Relaxed point defects in TaNbC2 (R-3m)

Each is one defect in a periodic cell, named by the atoms that it adds and removes. Nearby atoms may have rearranged, and its site needn't be the most stable one. Unless it was free, the lattice is the bulk crystal's, which may come from another functional.

Ge in place of one Nb atom (C30GeNb14Ta15), relaxed in r2SCAN:
60
Lattice="-4.743 -8.215 0 4.743 -6.3895 -5.167 7.9049 0.9128 5.167" pbc="T T T"
Ta 3.16 -9.128 -5.161
Ta 1.576 -11.858 -5.146
Ta 4.745 -6.399 -5.14
C 1.578 -13.692 -3.895
C 3.169 -10.955 -3.897
C 4.744 -8.215 -3.899
Nb 3.171 -12.788 -2.59
Nb -1.565 -10.076 -2.584
Nb 1.581 -10.053 -2.586
Nb 4.743 -10.029 -2.581
Nb 0.037 -7.299 -2.582
Nb 3.153 -7.294 -2.577
Nb 6.349 -7.322 -2.585
Nb 1.589 -4.568 -2.575
Nb 4.718 -4.544 -2.582
C 1.58 -11.866 -1.268
C 4.742 -11.863 -1.26
C -0.003 -9.125 -1.278
C 3.155 -9.126 -1.27
C 6.325 -9.129 -1.26
C 1.576 -6.396 -1.262
C 4.746 -6.389 -1.272
C 7.907 -6.392 -1.261
C 0.007 -3.655 -1.25
C 3.167 -3.646 -1.261
Ta 3.164 -10.954 -0.006
Ta 6.308 -10.94 0.015
Ta -1.564 -8.223 0.027
Ta 1.566 -8.227 0.002
Ta 4.748 -8.223 -0.021
Ta 7.921 -8.229 -0.015
Ta 0.015 -5.465 -0.002
Ta 3.145 -5.469 -0.027
Ta 6.321 -5.467 -0.027
Ta 9.486 -5.477 0
Ta 1.587 -2.768 -0.002
Ta 4.737 -2.709 0.002
C 4.741 -10.036 1.271
C 7.904 -10.039 1.26
C 0.005 -7.296 1.262
C 3.197 -7.284 1.296
C 6.294 -7.283 1.296
C 9.487 -7.305 1.26
C 1.584 -4.566 1.278
C 4.745 -4.605 1.299
C 7.898 -4.569 1.269
C 11.065 -4.561 1.261
C 3.156 -1.831 1.261
C 6.317 -1.822 1.25
Nb 3.14 -9.172 2.584
Nb 1.544 -6.392 2.582
Ge 4.743 -6.389 2.584
Nb 3.146 -3.616 2.584
Nb 6.346 -3.607 2.583
Nb 4.735 -0.909 2.575
C 4.741 -8.174 3.868
C 3.192 -5.496 3.871
C 6.289 -5.495 3.871
C 4.745 -2.743 3.896
C 6.33 0.005 3.898
